Relaxed structures from a DFT study of an O vacancy near the interface of amorphous HfO2 on amorphous In3GaZn2O8

They can include metastable forms and reference structures, such as a clean host or a free molecule. Learned potentials proposed many of the starting structures, and made any amorphous part.

A reaction's end (Ga10Hf40In30O159Zn20), relaxed in HSE06:
259
Lattice="11 0 0 0 11 0 0 0 26.6804" pbc="T T T"
O 5.231 3.381 0.056
In 1.758 9.241 0.246
O 4.369 5.87 0.373
O 5.029 0.073 0.55
Ga 0.824 4.097 0.739
O 3.56 8.364 0.717
In 9.74 1.762 0.791
O 10.469 5.39 0.933
O 0.584 7.672 0.98
Zn 4.896 1.873 1.19
O 7.229 5.36 1.438
O 7.395 9.762 1.438
Zn 6.996 7.39 1.481
O 8.947 7.505 1.541
O 0.519 2.539 1.814
In 9.544 9.508 1.823
O 0.631 10.178 1.842
In 1.835 0.922 1.933
Zn 7.222 0.607 1.974
Zn 5.76 4.241 1.951
O 1.917 5.048 1.988
In 4.906 9.57 2.002
In 3.625 6.608 2.131
O 6.486 2.394 2.42
Ga 0.689 6.449 2.378
O 9.199 0.582 2.465
O 3.466 2.135 2.514
In 8.97 4.848 2.531
O 5.406 7.654 2.745
O 3.039 10.377 2.915
Zn 3.015 3.864 3.302
O 4.627 5.038 3.318
O 2.067 7.378 3.261
O 5.736 10.84 3.564
O 10.454 6.117 3.666
In 1.423 9.248 3.702
Zn 4.054 0.772 3.908
O 10.172 9.23 3.912
In 10.959 3.431 4.032
Zn 6.984 2.145 4.184
O 0.611 1.335 4.302
O 7.891 5.591 4.285
In 9.84 0.258 4.533
In 5.764 6.498 4.623
In 9.165 7.433 4.628
O 1.833 3.991 4.795
O 7.205 8.092 4.831
O 7.894 0.648 5.058
In 6.556 9.917 5.323
O 3.403 1.333 5.561
O 3.792 6.873 5.647
O 9.774 3.662 5.71
O 1.77 9.264 5.742
O 6.992 3.046 5.836
Ga 8.06 4.605 5.882
In 1.456 1.147 6.263
In 2.568 5.256 6.261
O 4.645 9.702 6.279
O 6.267 5.485 6.362
O 10.586 0.051 6.528
O 9.814 7.909 6.545
Ga 3.284 8.432 6.488
Ga 4.177 0.369 6.947
Zn 0.221 9.167 6.948
Zn 5.445 3.57 6.971
In 7.556 1.347 7.125
O 7.326 10.285 7.244
O 5.483 1.523 7.454
O 8.745 5.267 7.507
O 0.977 5.505 7.507
O 3.778 4.254 7.558
In 10.541 3.964 7.702
O 2.653 0.256 7.933
Ga 9.11 7.007 7.94
O 0.815 2.242 7.952
O 9.054 2.289 8.121
Zn 6.33 6.029 8.177
O 2.794 8.083 8.237
In 10.303 0.57 8.586
O 7.505 7.51 8.771
O 0.42 9.736 8.849
O 6.291 4.066 8.858
Zn 1.447 6.714 8.988
In 6.978 9.591 9.125
O 10.371 6.999 9.293
Zn 2.111 1.898 9.371
Zn 5.365 1.264 9.466
In 2.561 9.745 9.53
In 4.273 4.448 9.601
O 4.95 10.336 9.613
O 7.247 1.233 9.702
In 7.996 3.361 9.769
O 10.021 4.216 9.819
O 8.99 10.019 9.75
O 3.952 2.43 9.91
O 5.242 6.403 9.851
O 2.628 5.65 10.273
Ga 10.46 8.78 10.254
O 10.398 1.171 10.541
O 1.298 8.035 10.693
O 2.288 0.409 10.753
Ga 9.785 5.888 10.79
In 6.986 7.017 11.001
In 8.482 0.56 11.236
O 1.63 2.938 11.206
O 7.997 5.24 11.184
In 3.764 7.164 11.152
O 6.594 9.03 11.185
O 9.139 7.641 11.338
In 10.588 3.005 11.591
O 3.517 9.114 11.611
Ga 5.115 10.093 11.573
O 8.485 2.675 11.773
Zn 0.732 0.363 11.858
In 3.535 1.897 11.934
O 4.034 4.054 12.105
In 2.012 4.763 12.116
O 10.785 9.666 12.088
O 5.402 0.861 12.22
O 10.86 5.215 12.18
O 5.395 6.727 12.562
In 1.328 8.322 12.775
Zn 8.047 4.188 12.92
O 8.039 10.682 13.018
In 9.117 8.785 13.088
O 10.829 1.51 13.171
O 2.58 6.579 13.178
Ga 4.966 5.073 13.277
O 2.622 0.995 13.579
O 5.206 9.845 13.681
O 6.387 4.079 13.805
O 10.706 7.487 13.859
O 1.239 3.928 13.967
Zn 5.877 8.036 13.981
O 7.734 7.733 14.107
Hf 6.367 0.408 14.207
Zn 3.378 10.355 14.336
O 9.202 4.592 14.422
Hf 10.981 5.581 14.376
Zn 9.805 0.729 14.708
Hf 1.202 2.029 14.693
O 2.234 8.761 14.659
O 4.321 5.29 15.013
O 5.224 1.924 15.102
Hf 3.142 6.993 15.342
O 8.088 0.456 15.383
O 0.51 10.951 15.398
Zn 8.305 6.711 15.574
O 10.458 2.436 15.672
O 4.904 7.969 15.676
Hf 5.832 3.897 15.78
O 1.499 5.911 15.823
O 2.484 2.369 16.234
O 5.882 10.762 16.181
O 10.024 5.951 16.254
O 3.142 10.711 16.291
O 7.499 2.812 16.389
Hf 9.274 3.863 16.435
O 6.962 5.452 16.388
Hf 1.392 9.733 16.671
Hf 4.359 1.207 16.846
O 7.662 7.94 17.061
Hf 5.834 8.933 17.192
Hf 7.807 0.924 17.311
O 4.669 3.401 17.348
O 2.508 7.824 17.264
O 10.821 8.294 17.378
O 0.173 4.123 17.593
Hf 0.675 6.422 17.646
O 9.495 10.694 17.66
Hf 2.055 3.326 17.908
O 9.276 2.091 18.228
O 8.662 4.663 18.213
O 5.967 1.278 18.319
Hf 7.106 6.026 18.349
Hf 9.066 8.817 18.334
O 5.338 7.394 18.433
O 4.524 9.898 18.522
O 7.247 10.032 18.511
O 1.318 10.677 18.471
O 3.392 1.891 18.681
O 2.216 5.193 18.716
O 0.932 2.145 19.117
Hf 10.52 0.575 19.212
O 6.004 4.813 19.328
Hf 5.262 3.001 19.446
Hf 10.087 3.687 19.419
Hf 3.655 8.15 19.391
O 10.723 5.891 19.503
O 8.382 7.196 19.485
O 1.544 7.729 19.744
O 10.047 9.496 19.992
Hf 5.924 10.707 20.016
Hf 2.531 0.684 20.088
O 6.856 2.456 20.5
Hf 1.565 5.793 20.642
O 4.552 1.048 20.726
O 9.865 1.95 20.679
O 8.754 4.513 20.717
O 3.658 6.576 20.676
O 2.761 9.725 20.732
O 5.115 9.04 20.902
O 0.674 0.197 20.987
O 0.522 4.004 21.017
Hf 9.344 6.356 21.123
O 4.332 3.697 21.166
Hf 0.755 9.082 21.174
O 7.364 10.665 21.357
O 2.342 1.935 21.716
O 0.148 6.992 21.878
Hf 7.521 3.511 21.973
Hf 0.351 2.157 22.052
O 8.073 7.625 22.064
Hf 4.409 5.493 22.25
O 6.43 5.216 22.378
O 2.286 5.634 22.55
Hf 3.958 9.14 22.593
Hf 8.268 9.538 22.61
Hf 4.19 2.154 22.657
O 2.024 8.552 22.796
O 10.281 9.414 22.762
O 8.871 5.387 23.047
O 4.236 0.042 23.122
O 6.238 2.357 23.245
O 8.951 2.628 23.225
O 4.89 7.377 23.264
O 0.662 0.707 23.688
O 4.097 4.048 23.677
Hf 7.259 6.616 23.75
O 0.481 3.281 23.771
Hf 1.389 6.883 23.842
O 7.316 8.677 24.205
O 8.666 10.923 24.198
Hf 9.768 4.242 24.498
Hf 7.598 1.699 24.611
O 3.281 1.839 24.586
Hf 10.582 10.254 24.637
O 3.804 9.205 24.835
O 10.955 5.938 24.901
O 6.176 0.212 24.956
O 5.784 5.804 25.023
O 2.879 6.326 25.046
Hf 1.236 1.95 25.215
O 0.665 8.56 25.185
Hf 4.161 0.117 25.274
O 8.061 3.511 25.414
O 8.427 6.271 25.441
Hf 3.899 4.42 25.643
Hf 4.556 7.435 25.63
Hf 7.363 9.867 26.007
O 10.907 0.601 26.123
O 10.631 3.163 26.127
O 9.357 9.202 26.166
O 2.187 3.576 26.258
Zn 7.031 4.891 26.261
Hf 10.033 7.131 26.423
O 2.402 0.3 26.499
O 6.169 8.275 26.523
O 7.994 0.978 26.59
